Crystal record: Ti4Ta4TeSe3 (I4mm)

Ti4Ta4TeSe3 was derived from HfTaSe (P4/nmm; itself a constructed crystal) by replacing 25% of the Se by Te in an ordered pattern, then replacing Hf by Ti.

Method
Structure relaxed by r2SCAN+D3(BJ) in a DFT program. Relaxed separately: the hybrid HSE06+D3(BJ) and rVV10.

Computing times, on virtual CPUs of a shared AMD EPYC server
Method | k-points | One run
r2SCAN+D3(BJ) | 6×6×6 | 88 s on 1 CPU
rVV10 | 6×6×6 | 63 s on 1 CPU
r2SCAN+rVV10+SOC | 6×6×6 | 2.3 min on 2 CPUs
HSEsol | 6×6×6 | 77 s on 12 CPUs
HSE06+D3(BJ) | 6×6×6 | 86 s on 8 CPUs
One run is the wall time to compute the 12-atom cell from scratch, at fixed geometry with those k-points, plus any analysis of its bands, orbitals and charges, which differs between methods.

HSE06+D3(BJ): In tests on layered crystals, this functional made a layer's own lattice about 1% too small, and put the layers about 3% too close. HSE06+D3(BJ) tends to make a metal's bands too wide and its moments too large, so a GGA is often nearer to measurement. The density of states is a broadened average over interpolated bands, and can be 20% or more from the value at the Fermi level itself.

Properties
Formation energy (eV/atom): r2SCAN+D3(BJ) gives −0.771, HSE06+D3(BJ) gives −0.809, rVV10 gives −0.615
Volume per atom (Å³): r2SCAN+D3(BJ) gives 19.01, HSE06+D3(BJ) gives 17.52, rVV10 gives 19.98
Bulk modulus (GPa): r2SCAN+D3(BJ) gives 71, rVV10 gives 64
Density of states within 0.4 eV of E_F (states/eV per atom): r2SCAN+D3(BJ) gives 0.58, HSE06+D3(BJ) gives 0.42, rVV10 gives 0.67

It has no band gap in r2SCAN+D3(BJ), and the states at the Fermi level are mainly Ti d and Ta d. It has none in HSEsol or HSE06+D3(BJ) either.

Stability
At 0 K, rVV10 finds no imaginary vibration at the zone centre.

Structure
The crystal is tetragonal (I4mm). Its primitive cell in extended XYZ format, in Å:
12
Lattice="-3.368 3.368 0 -3.368 -3.368 0 3.368 0 10.0572" pbc="T T T"
Te 1.684 0 6.276
Se -1.684 0 6.634
Se -3.368 -1.684 3.496
Se -3.368 1.684 3.496
Ti -5.052 0 2.464
Ti -1.684 0 2.479
Ti 0 1.684 7.667
Ti 0 -1.684 7.667
Ta 1.684 0 9.289
Ta -1.684 0 9.333
Ta -3.368 -1.684 0.77
Ta -3.368 1.684 0.77